Relaxed crystal structures

Li2Ni5O9 (P1), relaxed in r2SCAN:
{"group": "P1", "cell": {"a": 6.374, "b": 7.523, "c": 7.637, "alpha": 65.23, "beta": 87.74, "gamma": 65.85}, "sites": [["Li", "1a", 0, 0, 0], ["Li", "1a", 0.0891, 0.5773, 0.0878], ["Li", "1a", 0.2208, 0.1267, 0.2141], ["Li", "1a", 0.5558, 0.824, 0.5641], ["Ni", "1a", 0.0893, 0.0804, 0.5982], ["Ni", "1a", 0.2044, 0.6343, 0.7045], ["Ni", "1a", 0.3196, 0.1921, 0.8178], ["Ni", "1a", 0.4308, 0.7415, 0.9304], ["Ni", "1a", 0.5535, 0.3026, 0.036], ["Ni", "1a", 0.6462, 0.3593, 0.6437], ["Ni", "1a", 0.6486, 0.8576, 0.1478], ["Ni", "1a", 0.7603, 0.413, 0.2611], ["Ni", "1a", 0.8727, 0.9633, 0.3765], ["Ni", "1a", 0.9898, 0.5215, 0.4743], ["O", "1a", 0.0644, 0.3456, 0.344], ["O", "1a", 0.1298, 0.8005, 0.8434], ["O", "1a", 0.1748, 0.8888, 0.4828], ["O", "1a", 0.2441, 0.3861, 0.9335], ["O", "1a", 0.2965, 0.4404, 0.5888], ["O", "1a", 0.332, 0.9663, 0.0489], ["O", "1a", 0.3924, 0.9948, 0.7066], ["O", "1a", 0.459, 0.4914, 0.1503], ["O", "1a", 0.5124, 0.5615, 0.7687], ["O", "1a", 0.5719, 0.0289, 0.2796], ["O", "1a", 0.655, 0.1282, 0.9079], ["O", "1a", 0.6819, 0.583, 0.3962], ["O", "1a", 0.732, 0.6636, 0.0367], ["O", "1a", 0.7792, 0.1816, 0.496], ["O", "1a", 0.8597, 0.211, 0.1563], ["O", "1a", 0.9007, 0.7087, 0.5939], ["O", "1a", 0.962, 0.7581, 0.2421], ["O", "1a", 0.9876, 0.2842, 0.6988]]}
